Relaxed structures: P-1 Ca2V2O7(101) on I41/a CaMoO4(112)

1 cell of Ca2V2O7(101) on 1 of CaMoO4(112), with [010] along [11-1]; the film is strained by +3.0% and −3.3% in the plane and −0.3% along its normal. The learned potential PET-MAD placed the film on the substrate, for up to three pairs of terminations. DFT then relaxed up to 6 Å on each side of the interface, with the rest of the substrate held and the rest of the film rigid, and the same atoms of each slab alone.

The interface (28 Ca, 12 Mo, 104 O and 16 V atoms), relaxed in r2SCAN+rVV10:
160
Lattice="6.7466 0 0 0 7.3669 0 0 0 56" pbc="T T F"
O 0.285 5.673 6.513
O 3.98 5.946 7.391
O 1.812 0.419 7.603
O 4.414 1.514 7.799
Mo 3.428 0.049 8.178
Mo 0.093 5.457 8.178
Ca 3.581 3.761 8.331
Ca 6.725 1.691 8.37
O 5.882 3.93 8.357
O 1.693 5.052 8.882
O 6.147 6.93 8.98
O 2.087 2.25 9.558
O 3.428 7.096 9.95
O 6.048 2.196 10.53
O 3.881 4.05 10.623
O 6.459 5.115 11.057
Mo 2.087 1.847 11.293
Mo 5.467 3.674 11.33
Ca 2.083 5.545 11.274
Ca 5.431 7.329 11.291
O 1.089 0.394 11.521
O 3.683 1.529 12.005
O 1.447 3.289 12.111
O 4.102 5.852 12.655
O 5.434 3.356 13.068
O 1.346 5.91 13.602
O 5.854 0.327 13.712
O 1.703 1.457 14.15
Mo 0.714 0 14.404
Ca 4.087 1.842 14.404
Ca 0.714 3.683 14.404
Mo 4.087 5.525 14.404
O 3.097 4.068 14.659
O 5.693 5.198 15.097
O 3.455 6.983 15.207
O 6.113 2.169 15.741
O 0.698 7.04 16.154
O 3.357 2.226 16.688
O 1.118 4.011 16.798
O 3.714 5.141 17.236
Ca 2.724 0 17.49
Mo 6.098 1.842 17.49
Mo 2.724 3.683 17.49
Ca 6.098 5.525 17.49
O 5.108 0.384 17.745
O 0.958 1.515 18.183
O 5.465 3.299 18.293
O 1.377 5.852 18.827
O 2.709 3.356 19.24
O 5.364 5.912 19.776
O 3.115 0.31 19.867
O 5.717 1.448 20.351
Ca 1.373 1.861 20.587
Ca 4.723 3.666 20.606
Mo 1.378 5.537 20.574
Mo 4.715 7.361 20.574
O 0.389 4.097 20.887
O 2.964 5.188 21.286
O 0.757 6.988 21.386
O 3.326 2.145 21.911
O 4.699 7.005 22.311
O 0.672 2.249 22.889
O 5.196 4.184 22.921
Ca 6.722 0.142 23.538
O 1.032 5.234 23.637
Mo 3.324 1.799 23.681
Mo 0.004 3.731 23.659
Ca 3.42 5.469 23.682
O 2.396 0.302 24.115
O 4.985 1.599 24.166
O 2.746 3.24 24.499
O 5.688 6.358 25.297
O 6.548 3.555 25.355
Ca 1.013 5.547 26.111
O 3.268 5.414 26.222
V 4.625 6.36 26.634
O 4.217 0.505 27.075
O 1.019 7.303 27.598
O 0.977 4.059 27.828
O 5.386 5.66 28.134
Ca 3.094 3.767 28.495
O 5.293 2.946 28.562
V 6.324 4.251 28.744
V 1.695 0.16 29.101
O 2.68 1.552 29.2
Ca 4.981 0.768 29.304
O 2.629 6.079 29.535
O 0.407 0.422 30.228
O 0.02 4.398 30.355
O 3.091 3.906 30.796
O 4.647 6.704 31.048
O 5.16 2.167 31.267
V 3.363 5.676 31.356
Ca 0.722 2.455 31.555
Ca 6.64 6.101 31.95
V 4.01 2.956 32.145
O 2.186 6.408 32.251
O 2.706 1.959 32.48
O 4.312 4.723 32.677
O 0.483 4.195 33.246
O 0.193 0.78 33.279
O 4.781 2.537 33.95
Ca 2.333 0.481 34.208
O 4.581 7.16 34.242
V 5.649 1.087 34.383
V 1.082 4.228 34.84
Ca 4.4 4.831 35.014
O 2.153 5.519 34.983
O 1.946 2.775 35.276
O 6.539 4.538 35.943
O 6.247 1.124 35.978
O 2.413 0.587 36.545
O 4.02 3.36 36.747
O 4.547 6.275 36.973
V 2.718 2.36 37.073
Ca 0.093 6.582 37.271
Ca 5.996 2.781 37.677
V 3.367 7.003 37.872
O 1.543 3.088 37.979
O 2.063 6.006 38.207
O 3.669 1.404 38.404
O 6.586 0.876 38.973
O 6.296 4.827 39.007
O 4.138 6.584 39.677
Ca 1.69 4.528 39.935
O 3.938 3.84 39.969
V 5.005 5.135 40.11
V 0.439 0.908 40.567
Ca 3.756 1.511 40.741
O 1.509 2.199 40.711
O 1.302 6.823 41.003
O 5.895 1.219 41.67
O 5.603 5.171 41.706
O 1.77 4.634 42.272
O 3.377 0.04 42.475
O 3.904 2.955 42.7
V 2.074 6.407 42.8
Ca 6.196 3.263 42.998
Ca 5.353 6.828 43.405
V 2.723 3.687 43.59
O 0.93 7.176 43.693
O 1.454 2.655 43.943
O 3.014 5.442 44.139
O 5.661 1.508 44.645
O 5.993 4.978 44.655
O 3.518 3.257 45.423
O 3.351 0.427 45.707
Ca 1.065 1.25 45.764
V 4.392 1.765 45.777
V 6.537 5.101 46.241
O 0.845 6.387 46.425
Ca 3.073 5.548 46.452
O 0.719 3.646 46.667
O 5.15 1.833 47.266
O 5.21 5.271 47.278
O 1.871 1.656 48.041
V 1.442 3.224 48.305
O 2.807 4.246 48.506
Ca 4.921 3.489 48.679
O 0.262 3.405 49.477

The strained slab of P-1 Ca2V2O7(101) alone (16 Ca, 56 O and 16 V atoms), relaxed in r2SCAN+rVV10:
88
Lattice="6.7466 0 0 0 7.3669 0 0 0 38.4" pbc="T T F"
O 5.844 5.913 7.23
Ca 1.213 5.832 7.916
O 3.308 5.063 8.187
V 4.659 6.103 8.395
O 4.204 0.299 8.632
O 0.944 0.076 9.387
O 0.876 4.117 9.399
O 5.339 5.691 10.053
O 5.251 2.948 10.242
Ca 3.008 3.777 10.221
V 6.297 4.244 10.449
V 1.683 0.196 10.882
Ca 5.003 0.731 10.922
O 2.721 1.54 10.941
O 2.558 6.079 11.261
O 0.409 0.465 12.011
O 0.087 4.346 12.04
O 3.08 3.911 12.521
O 4.629 6.699 12.739
O 5.135 2.165 12.975
V 3.354 5.671 13.079
Ca 0.692 2.46 13.31
Ca 6.626 6.097 13.669
V 3.997 2.952 13.864
O 2.173 6.404 13.97
O 2.693 1.955 14.198
O 4.299 4.72 14.396
O 0.18 0.776 14.998
O 0.469 4.192 14.964
O 4.768 2.533 15.668
Ca 2.32 0.477 15.927
O 4.568 7.156 15.961
V 5.635 1.083 16.101
V 1.068 4.224 16.558
Ca 4.386 4.827 16.732
O 2.139 5.515 16.702
O 1.932 2.771 16.994
O 6.233 1.12 17.697
O 6.525 4.534 17.662
O 2.4 0.583 18.264
O 4.007 3.356 18.466
O 4.534 6.271 18.692
V 2.704 2.356 18.792
Ca 0.079 6.578 18.99
Ca 5.983 2.777 19.396
V 3.353 6.999 19.591
O 1.529 3.084 19.697
O 2.049 6.002 19.925
O 3.656 1.4 20.123
O 6.573 0.872 20.692
O 6.283 4.823 20.725
O 4.124 6.58 21.396
O 3.924 3.836 21.688
Ca 1.677 4.524 21.654
V 4.992 5.131 21.829
V 0.425 0.904 22.286
O 1.496 2.195 22.429
Ca 3.743 1.507 22.459
O 1.289 6.819 22.721
O 5.882 1.215 23.389
O 5.59 5.167 23.424
O 1.756 4.63 23.991
O 3.364 0.036 24.193
O 3.89 2.951 24.419
V 2.061 6.403 24.519
Ca 6.183 3.259 24.717
Ca 5.34 6.824 25.123
V 2.709 3.683 25.309
O 0.917 7.172 25.412
O 1.44 2.651 25.661
O 3.001 5.438 25.858
O 5.647 1.504 26.364
O 5.98 4.974 26.373
O 3.505 3.253 27.142
O 3.338 0.423 27.426
Ca 1.052 1.246 27.483
V 4.379 1.761 27.496
V 6.524 5.097 27.959
O 0.832 6.383 28.144
Ca 3.06 5.544 28.171
O 0.706 3.642 28.386
O 5.137 1.829 28.985
O 5.196 5.267 28.997
O 1.858 1.652 29.759
V 1.429 3.22 30.024
O 2.793 4.242 30.224
Ca 4.908 3.485 30.397
O 0.249 3.401 31.195
